Relaxed structures: SrPtCu4

In SrPtCu4, one Sr atom in 6 was replaced by Na, Ca or Eu. All runs used one cell of 36 atoms, in which the atoms and the lattice relaxed.

Na substituting for Sr in SrPtCu4 (P-6m2), 1 in 6, relaxed in PBEsol:
{"group": "R32", "cell": {"a": 8.938, "c": 24.469}, "sites": [["Cu", "9d", 0, 0.6792, 0], ["Cu", "9e", 0, 0.6677, 0.5], ["Cu", "18f", 0.0001, 0.5042, 0.9179], ["Cu", "18f", 0.0007, 0.5047, 0.583], ["Cu", "18f", 0.0009, 0.5051, 0.75], ["Na", "3a", 0, 0, 0], ["Pt", "9d", 0, 0.3248, 0], ["Pt", "9e", 0, 0.3324, 0.5], ["Sr", "3b", 0, 0, 0.5], ["Sr", "6c", 0, 0, 0.1652], ["Sr", "6c", 0, 0, 0.3332]]}

Na substituting for Sr in SrPtCu4 (P-6m2), 1 in 6, relaxed in r2SCAN:
{"group": "R32", "cell": {"a": 9.019, "c": 24.537}, "sites": [["Cu", "9d", 0, 0.681, 0], ["Cu", "9e", 0, 0.6678, 0.5], ["Cu", "18f", 0.0001, 0.5044, 0.9181], ["Cu", "18f", 0.0009, 0.5052, 0.583], ["Cu", "18f", 0.001, 0.5055, 0.7501], ["Na", "3a", 0, 0, 0], ["Pt", "9d", 0, 0.3233, 0], ["Pt", "9e", 0, 0.3324, 0.5], ["Sr", "3b", 0, 0, 0.5], ["Sr", "6c", 0, 0, 0.1651], ["Sr", "6c", 0, 0, 0.3332]]}

Ca substituting for Sr in SrPtCu4 (P-6m2), 1 in 6, relaxed in PBEsol:
{"group": "R32", "cell": {"a": 8.945, "c": 24.546}, "sites": [["Ca", "3a", 0, 0, 0], ["Cu", "9d", 0, 0.6729, 0], ["Cu", "9e", 0, 0.6674, 0.5], ["Cu", "18f", 0.0001, 0.5038, 0.0826], ["Cu", "18f", 0.002, 0.5056, 0.7501], ["Cu", "18f", 0.0021, 0.5055, 0.5831], ["Pt", "9d", 0, 0.3263, 0], ["Pt", "9e", 0, 0.3327, 0.5], ["Sr", "3b", 0, 0, 0.5], ["Sr", "6c", 0, 0, 0.1667], ["Sr", "6c", 0, 0, "1/3"]]}

Ca substituting for Sr in SrPtCu4 (P-6m2), 1 in 6, relaxed in r2SCAN:
{"group": "R32", "cell": {"a": 9.028, "c": 24.62}, "sites": [["Ca", "3a", 0, 0, 0], ["Cu", "9d", 0, 0.6736, 0], ["Cu", "9e", 0, 0.6675, 0.5], ["Cu", "18f", 0.0002, 0.504, 0.0825], ["Cu", "18f", 0.0021, 0.506, 0.7501], ["Cu", "18f", 0.0023, 0.506, 0.5831], ["Pt", "9d", 0, 0.3255, 0], ["Pt", "9e", 0, 0.3327, 0.5], ["Sr", "3b", 0, 0, 0.5], ["Sr", "6c", 0, 0, 0.1667], ["Sr", "6c", 0, 0, 0.3333]]}

Eu substituting for Sr in SrPtCu4 (P-6m2), 1 in 6, spin-polarized, relaxed in PBEsol:
{"group": "R32", "cell": {"a": 8.961, "c": 24.545}, "sites": [["Cu", "9d", 0, 0.6699, 0], ["Cu", "9e", 0, 0.6673, 0.5], ["Cu", "18f", 0.0002, 0.504, 0.0828], ["Cu", "18f", 0.0022, 0.5057, 0.7501], ["Cu", "18f", 0.0024, 0.5057, 0.5832], ["Eu", "3a", 0, 0, 0], ["Pt", "9d", 0, 0.3286, 0], ["Pt", "9e", 0, 0.3328, 0.5], ["Sr", "3b", 0, 0, 0.5], ["Sr", "6c", 0, 0, 0.1671], ["Sr", "6c", 0, 0, 0.3333]]}

Eu substituting for Sr in SrPtCu4 (P-6m2), 1 in 6, spin-polarized, relaxed in r2SCAN:
{"group": "R32", "cell": {"a": 9.051, "c": 24.61}, "sites": [["Cu", "9d", 0, 0.6696, 0], ["Cu", "9e", 0, 0.6672, 0.5], ["Cu", "18f", 0.0002, 0.5044, 0.0829], ["Cu", "18f", 0.0019, 0.5059, 0.7501], ["Cu", "18f", 0.0021, 0.5059, 0.5832], ["Eu", "3a", 0, 0, 0], ["Pt", "9d", 0, 0.3293, 0], ["Pt", "9e", 0, 0.3328, 0.5], ["Sr", "3b", 0, 0, 0.5], ["Sr", "6c", 0, 0, 0.1671], ["Sr", "6c", 0, 0, 0.3333]]}
